Relaxed surfaces of Cu2HgSnSe4 (I-42m)

Miller indices refer to the conventional cell with roughly a = 5.8 Å, c = 11.4 Å. A slab's termination, or an adsorbate's site, needn't be the most stable one. Unless it was free, the lattice is the bulk crystal's, which may come from another functional.

A (001) slab (4 Cu, 2 Hg, 8 Se and 2 Sn atoms), relaxed in RPBE with the first 9 atoms held:
16
Lattice="6.0174 0 0 0 6.0174 0 0 0 26.0442" pbc="T T F"
Cu 0 3.009 7.056
Se 1.691 1.49 7.156
Se 4.327 4.528 7.156
Hg 0 0 8.756
Sn 3.009 3.009 8.862
Se 4.476 1.536 10.5
Se 1.541 4.481 10.5
Cu 3.009 0 11.787
Cu 0 3.009 11.758
Se 1.468 1.476 13.044
Se 4.552 4.547 13.043
Sn 0 0.005 14.679
Hg 3.011 3.015 14.785
Se 4.697 1.523 16.386
Se 1.316 4.502 16.385
Cu 3.009 0.001 16.484
